Relaxed crystal structures

ReIrSi3 (Pcca), relaxed in r2SCAN:
{"group": "Pcca", "cell": {"a": 5.664, "b": 5.607, "c": 8.996}, "sites": [["Re", "4d", 0.25, 0, 0.1885], ["Ir", "4e", 0.25, 0.5, 0.0697], ["Si", "4c", 0, 0.3439, 0.25], ["Si", "8f", 0.0985, 0.1744, 0.9281]]}

ReIrSi3 (Pcca), no spin, relaxed in r2SCAN:
{"group": "Pcca", "cell": {"a": 5.696, "b": 5.655, "c": 8.934}, "sites": [["Ir", "4d", 0.25, 0, 0.178], ["Re", "4e", 0.25, 0.5, 0.0548], ["Si", "4c", 0, 0.3652, 0.25], ["Si", "8f", 0.0927, 0.1922, 0.9126]]}

WOsSi3 (I4mm), no spin, relaxed in r2SCAN:
{"group": "I4mm", "cell": {"a": 3.111, "c": 13.693}, "sites": [["W", "2a", 0, 0, 0.603], ["Os", "2a", 0, 0, 0.3808], ["Si", "2a", 0, 0, 0.0005], ["Si", "2a", 0, 0, 0.1931], ["Si", "2a", 0, 0, 0.7928]]}

CaGeSi3 (P63mc), relaxed in r2SCAN:
{"group": "P6_3mc", "cell": {"a": 3.863, "c": 16.758}, "sites": [["Ca", "2b", "1/3", "2/3", 0], ["Si", "2b", "1/3", "2/3", 0.6311], ["Si", "2b", "1/3", "2/3", 0.1837], ["Si", "2b", "1/3", "2/3", 0.3236], ["Ge", "2a", 0, 0, 0.3773]]}

CaGeSi (P63mc), no spin, relaxed in r2SCAN:
{"group": "P6_3mc", "cell": {"a": 3.92, "c": 10.209}, "sites": [["Ca", "2b", "1/3", "2/3", 0], ["Si", "2a", 0, 0, 0.2102], ["Ge", "2b", "1/3", "2/3", 0.3068]]}

CaGeSi3 (R3m), relaxed in r2SCAN:
{"group": "R3m", "cell": {"a": 3.883, "c": 99.396}, "sites": [["Ca", "3a", 0, 0, 0], ["Ca", "3a", 0, 0, 0.3848], ["Ca", "3a", 0, 0, 0.1032], ["Ca", "3a", 0, 0, 0.4884], ["Ge", "3a", 0, 0, 0.0315], ["Ge", "3a", 0, 0, 0.4164], ["Ge", "3a", 0, 0, 0.1348], ["Ge", "3a", 0, 0, 0.3128], ["Si", "3a", 0, 0, 0.6883], ["Si", "3a", 0, 0, 0.7398], ["Si", "3a", 0, 0, 0.7915], ["Si", "3a", 0, 0, 0.8437], ["Si", "3a", 0, 0, 0.5192], ["Si", "3a", 0, 0, 0.5429], ["Si", "3a", 0, 0, 0.2172], ["Si", "3a", 0, 0, 0.241], ["Si", "3a", 0, 0, 0.9154], ["Si", "3a", 0, 0, 0.9391], ["Si", "3a", 0, 0, 0.6135], ["Si", "3a", 0, 0, 0.6371]]}
